Relaxed structures: I4/mcm Zr2Ni(211) on Cmcm HfTe5(010)

4 cells of Zr2Ni(211) on 3 of HfTe5(010), with [10-2] along [100]; the film is strained by +0.1% and −4.9% in the plane and +2.9% along its normal. The learned potential PET-MAD placed the film on the substrate, for up to three pairs of terminations. DFT then relaxed up to 6 Å on each side of the interface, with the rest of the substrate held and the rest of the film rigid, and the same atoms of each slab alone.

The interface (12 Hf, 40 Ni, 60 Te and 80 Zr atoms), relaxed in r2SCAN+rVV10:
192
Lattice="-11.9834 0 0 -3.9945 -13.7101 0 0 0 40.32" pbc="T T F"
Te -13.984 -11.668 7.223
Te -9.989 -11.668 7.223
Te -5.995 -11.668 7.223
Te -13.988 -8.912 7.214
Te -9.994 -8.912 7.214
Te -5.999 -8.912 7.214
Te -11.984 -3.416 8.551
Te -7.99 -3.416 8.551
Te -3.995 -3.416 8.551
Hf -11.989 -10.28 8.904
Hf -7.994 -10.28 8.904
Hf -4 -10.28 8.904
Te -9.992 -5.984 9.247
Te -5.997 -5.984 9.247
Te -2.003 -5.984 9.247
Te -9.994 -0.87 9.249
Te -6 -0.87 9.249
Te -2.005 -0.87 9.249
Te -11.986 -12.823 10.446
Te -7.992 -12.823 10.446
Te -3.997 -12.823 10.446
Te -11.991 -7.738 10.444
Te -7.997 -7.738 10.444
Te -4.002 -7.738 10.444
Hf -9.984 -3.427 10.757
Hf -5.989 -3.427 10.757
Hf -1.995 -3.427 10.757
Te -13.985 -10.268 11.096
Te -9.991 -10.268 11.096
Te -5.996 -10.268 11.096
Te -11.983 -4.807 12.439
Te -7.989 -4.807 12.439
Te -3.994 -4.807 12.439
Te -11.983 -2.048 12.439
Te -7.989 -2.048 12.439
Te -3.994 -2.048 12.439
Te -11.983 -11.662 14.546
Te -7.989 -11.662 14.546
Te -3.994 -11.662 14.546
Te -11.983 -8.903 14.546
Te -7.989 -8.903 14.546
Te -3.994 -8.903 14.546
Te -9.933 -3.635 15.372
Te -6.161 -3.688 15.661
Te -2.222 -3.49 15.691
Te -7.894 -0.998 15.881
Te -11.634 -0.772 15.886
Hf -9.975 -10.325 16.233
Hf -13.988 -10.19 16.172
Hf -5.954 -10.429 16.262
Te -11.897 -5.895 16.296
Te -3.885 -1.249 16.332
Te -8.032 -6.208 16.544
Te -4.496 -6.122 16.606
Te -10.131 -13.033 17.291
Hf -11.84 -3.196 17.334
Te -5.654 -13.218 17.374
Te -14.035 -7.563 17.486
Hf -8.196 -3.354 17.654
Hf -4.412 -3.589 17.878
Te -9.502 -8.144 18.332
Te -7.902 -11.174 18.357
Te -12.103 -10.876 18.373
Te -3.642 -10.844 18.494
Te -5.9 -8.343 18.819
Te -9.982 -1.094 18.912
Te -1.852 -4.265 19.068
Te -6.141 -1.766 19.348
Te -10.265 -4.597 19.369
Zr -3.916 -6.261 19.616
Te -6.866 -5.1 19.568
Zr -11.611 -12.986 20.342
Zr -4.868 -12.736 20.322
Te -12.393 -8.213 20.34
Zr -7.78 -9.518 20.721
Zr -11.937 -2.455 20.67
Zr -8.449 -12.688 20.926
Te -2.635 -1.263 20.907
Zr -13.864 -10.624 20.979
Zr -9.722 -6.995 20.997
Zr -8.46 -2.682 20.975
Zr -4.51 -9.369 21.089
Zr -12.44 -5.601 21.282
Zr -10.565 -10.344 21.439
Zr -5.54 -3.508 21.523
Zr -6.484 -6.979 21.647
Zr -10.301 -0.064 21.634
Ni -2.46 -7.656 21.679
Zr -2.746 -3.996 21.824
Ni -6.276 -0.974 21.84
Ni -6.298 -11.38 21.869
Ni -10.286 -4.325 21.92
Ni -8.449 -10.806 23.017
Ni -4.371 -7.279 22.966
Ni -8.331 -0.551 23.032
Ni -12.46 -3.801 23.142
Zr -3.974 -11.765 23.212
Zr -12.052 -8.412 23.273
Zr -8.053 -5 23.317
Zr -4.079 -1.522 23.481
Zr -0.897 -1.11 23.454
Zr -10.058 -12.817 23.638
Zr -12.762 -11.654 23.594
Zr -8.826 -8.25 23.607
Zr -6.087 -9.385 23.745
Zr -10.152 -2.509 23.721
Zr -2.066 -6.107 23.851
Zr -4.843 -4.855 23.924
Zr -2.862 -9.265 24.031
Zr -10.842 -5.821 24.116
Zr -6.901 -2.418 24.149
Zr -6.871 -12.577 24.165
Ni -10.546 -10.277 24.316
Ni -14.506 -13.69 24.358
Ni -6.546 -6.87 24.379
Ni -2.53 -3.395 24.438
Ni -4.668 -13.146 25.637
Ni -12.672 -9.729 25.649
Ni -8.686 -6.301 25.658
Ni -4.686 -2.842 25.762
Zr -8.358 -10.705 25.895
Zr -4.356 -7.366 25.904
Zr -12.343 -3.865 25.874
Zr -8.353 -0.452 25.889
Zr -5.108 -10.586 26.308
Zr -13.097 -7.159 26.308
Zr -9.103 -3.731 26.308
Zr -5.108 -0.304 26.308
Zr -14.379 -11.744 26.358
Zr -10.385 -8.317 26.358
Zr -6.39 -4.889 26.358
Zr -2.396 -1.462 26.358
Zr -11.14 -11.584 26.751
Zr -7.146 -8.157 26.751
Zr -3.151 -4.729 26.751
Zr -11.14 -1.302 26.751
Ni -6.82 -12.616 26.986
Ni -2.825 -9.189 26.986
Ni -10.814 -5.761 26.986
Ni -6.82 -2.334 26.986
Ni -8.957 -12.08 28.257
Ni -4.963 -8.653 28.257
Ni -12.952 -5.225 28.257
Ni -8.957 -1.798 28.257
Zr -4.624 -13.105 28.553
Zr -12.613 -9.678 28.553
Zr -8.618 -6.25 28.553
Zr -4.624 -2.822 28.553
Zr -13.351 -12.938 28.912
Zr -9.356 -9.51 28.912
Zr -5.362 -6.083 28.912
Zr -1.367 -2.655 28.912
Zr -6.662 -10.695 28.97
Zr -2.668 -7.267 28.97
Zr -10.657 -3.84 28.97
Zr -6.662 -0.412 28.97
Zr -3.41 -10.554 29.367
Zr -11.399 -7.126 29.367
Zr -7.405 -3.699 29.367
Zr -3.41 -0.271 29.367
Ni -11.086 -11.535 29.628
Ni -7.092 -8.107 29.628
Ni -3.097 -4.68 29.628
Ni -11.086 -1.252 29.628
Zr -8.902 -12.03 31.019
Ni -13.181 -10.992 30.98
Zr -4.907 -8.602 31.019
Ni -9.186 -7.564 30.98
Zr -12.896 -5.175 31.019
Ni -5.192 -4.137 30.98
Zr -8.902 -1.747 31.019
Ni -1.197 -0.709 30.98
Zr -14.928 -13.047 31.501
Zr -5.718 -11.813 31.55
Zr -10.933 -9.619 31.501
Zr -13.707 -8.386 31.55
Zr -6.939 -6.192 31.501
Zr -9.713 -4.958 31.55
Zr -2.944 -2.764 31.501
Zr -5.718 -1.53 31.55
Zr -11.694 -12.862 31.897
Zr -7.699 -9.434 31.897
Zr -3.705 -6.007 31.897
Zr -11.694 -2.579 31.897
Ni -3.346 -10.536 32.069
Ni -11.335 -7.108 32.069
Ni -7.34 -3.68 32.069
Ni -3.346 -0.253 32.069
Ni -9.383 -13.248 33.127
Ni -5.389 -9.82 33.127
Ni -13.378 -6.393 33.127
Ni -9.383 -2.965 33.127

The strained slab of I4/mcm Zr2Ni(211) alone (40 Ni and 80 Zr atoms), relaxed in r2SCAN+rVV10:
120
Lattice="-11.9834 0 0 -3.9945 -13.7101 0 0 0 25.6" pbc="T T F"
Zr -11.676 -12.848 6.652
Zr -7.683 -9.419 6.651
Zr -3.688 -5.993 6.652
Zr -11.676 -2.564 6.652
Zr -8.528 -12.807 7.003
Zr -4.531 -9.383 7.001
Zr -12.523 -5.953 7.003
Zr -8.524 -2.528 7.002
Zr -13.689 -10.324 7.071
Zr -9.684 -6.889 7.07
Zr -5.7 -3.47 7.071
Zr -1.694 -0.033 7.071
Zr -10.491 -10.297 7.433
Zr -6.493 -6.87 7.437
Zr -2.502 -3.442 7.434
Zr -10.486 -0.015 7.437
Ni -6.337 -11.315 7.566
Ni -2.337 -7.887 7.569
Ni -10.331 -4.46 7.567
Ni -6.331 -1.032 7.569
Ni -8.395 -10.799 8.863
Ni -4.397 -7.373 8.864
Ni -12.389 -3.944 8.863
Ni -8.391 -0.518 8.865
Zr -4.052 -11.809 9.105
Zr -12.043 -8.381 9.105
Zr -8.047 -4.955 9.104
Zr -4.054 -1.525 9.105
Zr -12.76 -11.633 9.484
Zr -8.765 -8.206 9.485
Zr -4.771 -4.779 9.484
Zr -0.776 -1.351 9.485
Zr -10.081 -12.82 9.572
Zr -6.085 -9.395 9.571
Zr -2.092 -5.965 9.573
Zr -10.079 -2.54 9.571
Zr -6.834 -12.676 9.934
Zr -2.84 -9.25 9.936
Zr -10.828 -5.821 9.934
Zr -6.835 -2.395 9.936
Ni -14.483 -13.676 10.212
Ni -10.49 -10.246 10.21
Ni -6.494 -6.821 10.212
Ni -2.501 -3.391 10.21
Ni -4.637 -13.14 11.512
Ni -12.626 -9.711 11.511
Ni -8.631 -6.285 11.512
Ni -4.637 -2.856 11.511
Zr -8.299 -10.74 11.698
Zr -4.305 -7.312 11.699
Zr -12.294 -3.885 11.698
Zr -8.3 -0.457 11.699
Zr -5.059 -10.592 12.118
Zr -13.047 -7.164 12.118
Zr -9.053 -3.736 12.118
Zr -5.059 -0.309 12.118
Zr -14.329 -11.749 12.168
Zr -10.335 -8.322 12.168
Zr -6.34 -4.894 12.168
Zr -2.346 -1.467 12.168
Zr -11.091 -11.589 12.561
Zr -7.096 -8.162 12.561
Zr -3.102 -4.734 12.561
Zr -11.091 -1.307 12.561
Ni -6.77 -12.621 12.796
Ni -2.776 -9.194 12.796
Ni -10.765 -5.766 12.796
Ni -6.77 -2.339 12.796
Ni -8.908 -12.085 14.068
Ni -4.913 -8.658 14.068
Ni -12.902 -5.23 14.068
Ni -8.908 -1.803 14.068
Zr -4.574 -13.11 14.364
Zr -12.563 -9.683 14.364
Zr -8.569 -6.255 14.364
Zr -4.574 -2.828 14.364
Zr -13.301 -12.943 14.722
Zr -9.307 -9.515 14.722
Zr -5.312 -6.088 14.722
Zr -1.318 -2.66 14.722
Zr -6.613 -10.7 14.78
Zr -2.618 -7.272 14.78
Zr -10.607 -3.845 14.78
Zr -6.613 -0.417 14.78
Zr -3.361 -10.559 15.177
Zr -11.349 -7.131 15.177
Zr -7.355 -3.704 15.177
Zr -3.361 -0.276 15.177
Ni -11.036 -11.54 15.438
Ni -7.042 -8.113 15.438
Ni -3.048 -4.685 15.438
Ni -11.036 -1.257 15.438
Zr -8.852 -12.035 16.829
Ni -13.131 -10.997 16.79
Zr -4.858 -8.607 16.829
Ni -9.136 -7.569 16.79
Zr -12.847 -5.18 16.829
Ni -5.142 -4.142 16.79
Zr -8.852 -1.752 16.829
Ni -1.147 -0.714 16.79
Zr -14.878 -13.052 17.311
Zr -10.883 -9.624 17.311
Zr -6.889 -6.197 17.311
Zr -2.895 -2.769 17.311
Zr -5.669 -11.818 17.36
Zr -13.658 -8.391 17.36
Zr -9.663 -4.963 17.36
Zr -5.669 -1.536 17.36
Zr -11.644 -12.867 17.707
Zr -7.649 -9.44 17.707
Zr -3.655 -6.012 17.707
Zr -11.644 -2.584 17.707
Ni -3.296 -10.541 17.879
Ni -11.285 -7.113 17.879
Ni -7.291 -3.686 17.879
Ni -3.296 -0.258 17.879
Ni -9.334 -13.253 18.937
Ni -5.339 -9.825 18.937
Ni -13.328 -6.398 18.937
Ni -9.334 -2.97 18.937

The interface (12 Hf, 40 Ni, 60 Te and 80 Zr atoms), relaxed in r2SCAN+rVV10:
192
Lattice="-11.9834 0 0 -3.9945 -13.7101 0 0 0 38.4" pbc="T T F"
Te -13.984 -11.668 6.704
Te -9.989 -11.668 6.704
Te -5.995 -11.668 6.704
Te -13.988 -8.912 6.695
Te -9.994 -8.912 6.695
Te -5.999 -8.912 6.695
Te -11.984 -3.416 8.032
Te -7.99 -3.416 8.032
Te -3.995 -3.416 8.032
Hf -11.989 -10.28 8.385
Hf -7.994 -10.28 8.385
Hf -4 -10.28 8.385
Te -9.992 -5.984 8.728
Te -5.997 -5.984 8.728
Te -2.003 -5.984 8.728
Te -9.994 -0.87 8.73
Te -6 -0.87 8.73
Te -2.005 -0.87 8.73
Te -11.986 -12.823 9.927
Te -7.992 -12.823 9.927
Te -3.997 -12.823 9.927
Te -11.991 -7.738 9.925
Te -7.997 -7.738 9.925
Te -4.002 -7.738 9.925
Hf -9.984 -3.427 10.238
Hf -5.989 -3.427 10.238
Hf -1.995 -3.427 10.238
Te -13.985 -10.268 10.577
Te -9.991 -10.268 10.577
Te -5.996 -10.268 10.577
Te -11.983 -4.807 11.92
Te -7.989 -4.807 11.92
Te -3.994 -4.807 11.92
Te -11.983 -2.048 11.92
Te -7.989 -2.048 11.92
Te -3.994 -2.048 11.92
Te -11.983 -11.662 14.027
Te -7.989 -11.662 14.027
Te -3.994 -11.662 14.027
Te -11.983 -8.903 14.027
Te -7.989 -8.903 14.027
Te -3.994 -8.903 14.027
Te -10.12 -3.709 15.097
Te -2.336 -3.538 15.24
Te -6.151 -3.813 15.325
Te -11.971 -1.047 15.455
Hf -13.958 -10.238 15.642
Te -8.141 -1.182 15.586
Hf -5.987 -10.433 15.652
Hf -9.978 -10.344 15.728
Te -4.129 -1.306 15.695
Te -12.11 -6.019 15.869
Te -8.171 -6.28 16.124
Te -4.305 -6.136 16.065
Te -5.964 -13.167 16.624
Te -10.219 -12.981 16.999
Te -13.78 -12.776 16.985
Hf -12.126 -3.407 17.116
Te -14.083 -7.808 17.182
Hf -8.309 -3.607 17.342
Hf -4.263 -3.572 17.574
Te -7.954 -11.064 17.804
Te -9.62 -8.137 17.757
Te -3.935 -10.887 18.035
Te -12.013 -10.314 18.26
Te -5.901 -8.461 18.593
Te -10.23 -1.612 18.712
Te -6.303 -5.393 18.847
Te -1.989 -4.946 18.847
Te -2.264 -1.768 18.848
Te -6.47 -1.894 18.936
Te -10.403 -5.001 19.01
Zr -11.96 -13.077 19.559
Ni -12.486 -8.644 20.092
Ni -4.42 -12.137 20.23
Ni -4.336 -1.72 20.237
Zr -8.771 -12.793 20.28
Zr -7.994 -9.693 20.333
Ni -8.286 -5.14 20.272
Zr -14 -10.852 20.541
Zr -3.854 -6.488 20.454
Zr -12.003 -2.92 20.523
Zr -9.965 -7.421 20.626
Zr -4.731 -9.657 20.837
Zr -8.688 -2.714 20.879
Zr -12.651 -6.216 20.984
Zr -10.845 -10.566 21.054
Zr -5.856 -3.769 21.129
Zr -2.014 -0.255 21.174
Zr -6.792 -7.111 21.317
Zr -10.676 -0.211 21.3
Ni -6.555 -11.552 21.445
Zr -2.795 -3.635 21.41
Ni -6.471 -1.085 21.424
Ni -2.461 -8.303 21.479
Ni -10.382 -4.799 21.592
Ni -8.645 -11.074 22.638
Ni -4.577 -7.637 22.718
Ni -8.534 -0.649 22.684
Ni -12.554 -4.186 22.805
Zr -12.215 -8.694 22.933
Zr -4.248 -12.042 23.03
Zr -8.19 -5.157 23.076
Zr -4.26 -1.691 23.072
Zr -10.238 -13.04 23.269
Zr -13.02 -11.856 23.3
Zr -9.033 -8.555 23.325
Zr -6.319 -9.654 23.452
Zr -2.27 -6.245 23.474
Zr -4.955 -5.088 23.488
Zr -10.268 -2.765 23.46
Zr -0.99 -1.586 23.481
Zr -3.066 -9.486 23.833
Zr -11.01 -6.107 23.845
Zr -7.038 -12.826 23.902
Zr -7.04 -2.58 23.859
Ni -10.73 -10.575 24.019
Ni -6.73 -7.109 24.065
Ni -2.706 -3.636 24.105
Ni -10.675 -0.184 24.072
Ni -4.839 -13.368 25.42
Ni -12.847 -9.969 25.351
Ni -8.858 -6.551 25.372
Ni -4.861 -3.091 25.417
Zr -8.53 -10.984 25.621
Zr -4.536 -7.557 25.621
Zr -12.525 -4.129 25.621
Zr -8.53 -0.702 25.621
Zr -5.29 -10.827 26.012
Zr -13.279 -7.399 26.012
Zr -9.285 -3.972 26.012
Zr -5.29 -0.544 26.012
Zr -14.561 -11.985 26.062
Zr -10.567 -8.557 26.062
Zr -6.572 -5.13 26.062
Zr -2.578 -1.702 26.062
Zr -11.322 -11.825 26.455
Zr -7.328 -8.397 26.455
Zr -3.333 -4.97 26.455
Zr -11.322 -1.542 26.455
Ni -7.002 -12.857 26.69
Ni -3.007 -9.429 26.69
Ni -10.996 -6.002 26.69
Ni -7.002 -2.574 26.69
Ni -9.143 -12.327 27.971
Ni -5.149 -8.899 27.971
Ni -13.138 -5.472 27.971
Ni -9.143 -2.044 27.971
Zr -4.817 -13.335 28.245
Zr -12.806 -9.908 28.245
Zr -8.811 -6.48 28.245
Zr -4.817 -3.053 28.245
Zr -13.528 -13.187 28.611
Zr -9.534 -9.759 28.611
Zr -5.54 -6.332 28.611
Zr -1.545 -2.904 28.611
Zr -6.854 -10.942 28.701
Zr -2.86 -7.514 28.701
Zr -10.849 -4.087 28.701
Zr -6.854 -0.659 28.701
Zr -3.607 -10.761 29.096
Zr -11.596 -7.333 29.096
Zr -7.601 -3.906 29.096
Zr -3.607 -0.478 29.096
Ni -11.258 -11.775 29.298
Ni -7.264 -8.347 29.298
Ni -3.269 -4.92 29.298
Ni -11.258 -1.492 29.298
Ni -13.32 -11.222 30.649
Ni -9.325 -7.794 30.649
Ni -5.331 -4.367 30.649
Ni -1.337 -0.939 30.649
Zr -9.088 -12.259 30.783
Zr -5.094 -8.832 30.783
Zr -13.083 -5.404 30.783
Zr -9.088 -1.977 30.783
Zr -15.063 -13.278 31.19
Zr -5.864 -12.111 31.184
Zr -11.068 -9.85 31.19
Zr -13.853 -8.684 31.184
Zr -7.074 -6.423 31.19
Zr -9.858 -5.256 31.184
Zr -3.079 -2.995 31.19
Zr -5.864 -1.829 31.184
Zr -11.908 -13.111 31.541
Zr -7.914 -9.683 31.541
Zr -3.919 -6.256 31.541
Zr -11.908 -2.828 31.541
Ni -3.559 -10.767 31.729
Ni -11.548 -7.34 31.729
Ni -7.553 -3.912 31.729
Ni -3.559 -0.485 31.729

The strained slab of I4/mcm Zr2Ni(211) alone (40 Ni and 80 Zr atoms), relaxed in r2SCAN+rVV10:
120
Lattice="-11.9834 0 0 -3.9945 -13.7101 0 0 0 25.6" pbc="T T F"
Ni -4.248 -12.051 7.101
Ni -12.237 -8.624 7.101
Ni -8.242 -5.196 7.1
Ni -4.248 -1.768 7.101
Zr -11.865 -13.088 7.268
Zr -7.87 -9.66 7.267
Zr -3.876 -6.233 7.267
Zr -11.865 -2.805 7.267
Zr -8.691 -12.956 7.616
Zr -4.696 -9.529 7.615
Zr -12.685 -6.101 7.615
Zr -8.691 -2.674 7.615
Zr -13.917 -10.708 7.657
Zr -9.923 -7.28 7.657
Zr -5.928 -3.853 7.657
Zr -1.934 -0.425 7.657
Ni -6.479 -11.582 8.148
Zr -10.664 -10.565 8.081
Ni -2.485 -8.155 8.148
Zr -6.67 -7.138 8.08
Ni -10.474 -4.727 8.148
Zr -2.675 -3.71 8.08
Ni -6.48 -1.3 8.148
Zr -10.664 -0.282 8.08
Ni -8.53 -11.026 9.534
Ni -4.536 -7.599 9.533
Ni -12.525 -4.171 9.533
Ni -8.53 -0.744 9.534
Zr -4.247 -12.061 9.725
Zr -12.236 -8.634 9.725
Zr -8.241 -5.206 9.725
Zr -4.247 -1.779 9.725
Zr -10.242 -13.068 10.215
Zr -12.939 -11.896 10.162
Zr -6.248 -9.641 10.215
Zr -8.944 -8.468 10.162
Zr -2.253 -6.213 10.215
Zr -4.95 -5.041 10.162
Zr -10.242 -2.786 10.215
Zr -0.956 -1.613 10.162
Zr -7.011 -12.925 10.585
Zr -3.017 -9.497 10.585
Zr -11.005 -6.069 10.585
Zr -7.011 -2.642 10.585
Ni -10.665 -10.499 10.867
Ni -6.67 -7.072 10.867
Ni -2.676 -3.645 10.867
Ni -10.665 -0.217 10.867
Ni -4.822 -13.384 12.146
Ni -12.811 -9.957 12.146
Ni -8.817 -6.529 12.146
Ni -4.822 -3.102 12.146
Zr -8.482 -10.994 12.382
Zr -4.487 -7.566 12.382
Zr -12.476 -4.139 12.382
Zr -8.482 -0.711 12.382
Zr -14.512 -11.995 12.822
Zr -5.242 -10.837 12.773
Zr -10.518 -8.567 12.822
Zr -13.23 -7.409 12.773
Zr -6.523 -5.14 12.822
Zr -9.236 -3.982 12.773
Zr -2.529 -1.712 12.822
Zr -5.242 -0.554 12.773
Zr -11.274 -11.835 13.216
Zr -7.279 -8.407 13.216
Zr -3.285 -4.98 13.216
Zr -11.274 -1.552 13.216
Ni -6.953 -12.867 13.451
Ni -2.959 -9.439 13.451
Ni -10.948 -6.012 13.451
Ni -6.953 -2.584 13.451
Ni -9.094 -12.337 14.732
Ni -5.1 -8.909 14.732
Ni -13.089 -5.482 14.732
Ni -9.094 -2.054 14.732
Zr -4.768 -13.345 15.005
Zr -12.757 -9.918 15.005
Zr -8.762 -6.49 15.005
Zr -4.768 -3.062 15.005
Zr -13.48 -13.197 15.372
Zr -9.485 -9.769 15.372
Zr -5.491 -6.342 15.372
Zr -1.496 -2.914 15.372
Zr -6.806 -10.952 15.462
Zr -2.811 -7.524 15.462
Zr -10.8 -4.096 15.462
Zr -6.806 -0.669 15.462
Zr -3.558 -10.771 15.857
Zr -11.547 -7.343 15.857
Zr -7.553 -3.916 15.857
Zr -3.558 -0.488 15.857
Ni -11.209 -11.785 16.059
Ni -7.215 -8.357 16.059
Ni -3.22 -4.93 16.059
Ni -11.209 -1.502 16.059
Ni -13.271 -11.232 17.41
Ni -9.277 -7.804 17.41
Ni -5.282 -4.377 17.41
Ni -1.288 -0.949 17.41
Zr -9.039 -12.269 17.544
Zr -5.045 -8.842 17.544
Zr -13.034 -5.414 17.544
Zr -9.039 -1.986 17.544
Zr -5.815 -12.121 17.945
Zr -13.804 -8.694 17.945
Zr -9.809 -5.266 17.945
Zr -5.815 -1.839 17.945
Zr -15.014 -13.287 17.951
Zr -11.02 -9.86 17.951
Zr -7.025 -6.432 17.951
Zr -3.03 -3.005 17.951
Zr -11.859 -13.121 18.302
Zr -7.865 -9.693 18.302
Zr -3.87 -6.266 18.302
Zr -11.859 -2.838 18.302
Ni -3.51 -10.777 18.49
Ni -11.499 -7.35 18.49
Ni -7.504 -3.922 18.49
Ni -3.51 -0.494 18.49

The interface (12 Hf, 40 Ni, 60 Te and 80 Zr atoms), relaxed in r2SCAN+rVV10:
192
Lattice="-11.9834 0 0 -3.9945 -13.7101 0 0 0 38.4" pbc="T T F"
Te -13.984 -11.668 6.565
Te -9.989 -11.668 6.565
Te -5.995 -11.668 6.565
Te -13.988 -8.912 6.555
Te -9.994 -8.912 6.555
Te -5.999 -8.912 6.555
Te -11.984 -3.416 7.893
Te -7.99 -3.416 7.893
Te -3.995 -3.416 7.893
Hf -11.989 -10.28 8.245
Hf -7.994 -10.28 8.245
Hf -4 -10.28 8.245
Te -9.992 -5.984 8.589
Te -5.997 -5.984 8.589
Te -2.003 -5.984 8.589
Te -9.994 -0.87 8.59
Te -6 -0.87 8.59
Te -2.005 -0.87 8.59
Te -11.986 -12.823 9.787
Te -7.992 -12.823 9.787
Te -3.997 -12.823 9.787
Te -11.991 -7.738 9.786
Te -7.997 -7.738 9.786
Te -4.002 -7.738 9.786
Hf -9.984 -3.427 10.098
Hf -5.989 -3.427 10.098
Hf -1.995 -3.427 10.098
Te -13.985 -10.268 10.437
Te -9.991 -10.268 10.437
Te -5.996 -10.268 10.437
Te -11.983 -4.807 11.781
Te -7.989 -4.807 11.781
Te -3.994 -4.807 11.781
Te -11.983 -2.048 11.781
Te -7.989 -2.048 11.781
Te -3.994 -2.048 11.781
Te -11.983 -11.662 13.888
Te -7.989 -11.662 13.888
Te -3.994 -11.662 13.888
Te -11.983 -8.903 13.888
Te -7.989 -8.903 13.888
Te -3.994 -8.903 13.888
Te -6.033 -3.725 15.425
Te -9.982 -13.433 15.464
Hf -13.935 -10.388 15.503
Hf -9.991 -10.442 15.507
Hf -6.021 -10.255 15.477
Te -10.043 -3.92 15.524
Te -1.83 -3.861 15.453
Te -3.724 -1.484 15.608
Te -8.24 -1.583 15.718
Te -11.911 -1.132 15.845
Te -4.085 -6.131 16.093
Te -7.897 -5.954 16.12
Te -12.006 -6.229 16.2
Te -5.923 -12.764 16.8
Te -14.022 -12.913 16.875
Te -9.918 -8.136 17.109
Te -14.122 -8.133 17.268
Te -5.86 -8.109 17.34
Hf -3.931 -3.528 17.541
Hf -11.958 -3.648 17.721
Te -11.949 -10.798 17.804
Hf -7.945 -3.476 17.922
Te -7.985 -10.8 18.015
Te -6.572 -0.468 18.72
Te -3.864 -10.906 19.037
Te -1.924 -1.611 19.032
Te -9.85 -5.492 19.123
Te -5.777 -5.067 19.139
Ni -5.754 -12.74 19.309
Ni -13.668 -9.515 19.31
Te -2.062 -5.201 19.29
Te -10.135 -1.839 19.258
Ni -5.713 -2.63 19.385
Ni -9.671 -8.021 19.539
Ni -7.924 -12.12 20.41
Ni -11.875 -5.247 20.544
Ni -7.855 -1.951 20.489
Zr -11.366 -9.858 20.63
Ni -3.843 -8.821 20.573
Zr -15.53 -13.307 20.773
Zr -7.555 -6.552 20.877
Zr -3.57 -3.09 20.915
Zr -8.31 -9.63 20.971
Zr -12.197 -13.066 21.064
Zr -13.443 -7.562 21.104
Zr -12.298 -2.848 21.19
Zr -5.627 -10.876 21.294
Zr -4.24 -6.368 21.268
Zr -5.469 -0.572 21.341
Zr -9.43 -3.876 21.419
Zr -14.292 -10.698 21.677
Zr -2.315 -0.36 21.704
Ni -9.99 -11.677 21.774
Ni -6.002 -8.331 21.831
Zr -10.366 -7.145 21.787
Zr -6.347 -3.803 21.814
Ni -1.963 -4.94 21.913
Ni -9.934 -1.343 21.884
Ni -12.087 -11.165 23.066
Ni -8.093 -7.76 23.148
Ni -12.096 -0.869 23.113
Ni -4.105 -4.341 23.186
Zr -7.807 -12.15 23.39
Zr -3.765 -8.772 23.394
Zr -11.753 -5.294 23.447
Zr -7.758 -1.827 23.447
Zr -13.784 -13.18 23.787
Zr -4.545 -12.036 23.784
Zr -9.78 -9.749 23.786
Zr -12.509 -8.665 23.776
Zr -4.535 -1.718 23.841
Zr -5.788 -6.374 23.87
Zr -8.502 -5.201 23.851
Zr -1.821 -2.907 23.851
Zr -10.571 -12.996 24.217
Zr -6.572 -9.605 24.229
Zr -2.547 -6.222 24.221
Zr -10.56 -2.716 24.24
Ni -14.22 -10.659 24.475
Ni -10.234 -7.232 24.52
Ni -6.23 -3.793 24.512
Ni -2.244 -0.341 24.474
Ni -8.371 -13.515 25.784
Ni -4.377 -10.088 25.784
Ni -12.366 -6.66 25.784
Ni -8.371 -3.232 25.784
Zr -12.042 -11.118 26.02
Zr -8.047 -7.69 26.02
Zr -4.053 -4.263 26.02
Zr -12.042 -0.835 26.02
Zr -8.802 -10.96 26.411
Zr -4.807 -7.533 26.411
Zr -12.796 -4.105 26.411
Zr -8.802 -0.678 26.411
Zr -6.089 -12.118 26.46
Zr -14.078 -8.691 26.46
Zr -10.084 -5.263 26.46
Zr -6.089 -1.836 26.46
Zr -14.83 -11.947 26.876
Zr -10.835 -8.52 26.876
Zr -6.841 -5.092 26.876
Zr -2.846 -1.665 26.876
Ni -10.497 -12.992 27.085
Ni -6.502 -9.565 27.085
Ni -2.508 -6.137 27.085
Ni -10.497 -2.71 27.085
Ni -12.637 -12.45 28.355
Ni -8.643 -9.023 28.355
Ni -4.648 -5.596 28.355
Ni -0.654 -2.168 28.355
Zr -8.309 -13.451 28.654
Zr -4.314 -10.023 28.654
Zr -12.303 -6.596 28.654
Zr -8.309 -3.168 28.654
Zr -5.049 -13.307 29.017
Zr -13.038 -9.879 29.017
Zr -9.044 -6.452 29.017
Zr -5.049 -3.024 29.017
Zr -10.351 -11.094 29.121
Zr -6.357 -7.666 29.121
Zr -2.362 -4.239 29.121
Zr -10.351 -0.811 29.121
Zr -7.132 -10.875 29.495
Zr -3.138 -7.447 29.495
Zr -11.127 -4.02 29.495
Zr -7.132 -0.592 29.495
Ni -14.708 -11.901 29.687
Ni -10.714 -8.474 29.687
Ni -6.719 -5.046 29.687
Ni -2.725 -1.619 29.687
Ni -4.751 -11.376 30.985
Ni -12.74 -7.949 30.985
Ni -8.745 -4.521 30.985
Ni -4.751 -1.093 30.985
Zr -12.598 -12.355 31.143
Zr -8.604 -8.928 31.143
Zr -4.609 -5.5 31.143
Zr -0.615 -2.073 31.143
Zr -9.42 -12.434 31.538
Zr -5.425 -9.006 31.538
Zr -13.414 -5.579 31.538
Zr -9.42 -2.151 31.538
Zr -6.544 -13.233 31.584
Zr -14.533 -9.806 31.584
Zr -10.539 -6.378 31.584
Zr -6.544 -2.951 31.584
Zr -15.378 -13.272 31.917
Zr -11.383 -9.844 31.917
Zr -7.389 -6.417 31.917
Zr -3.394 -2.989 31.917
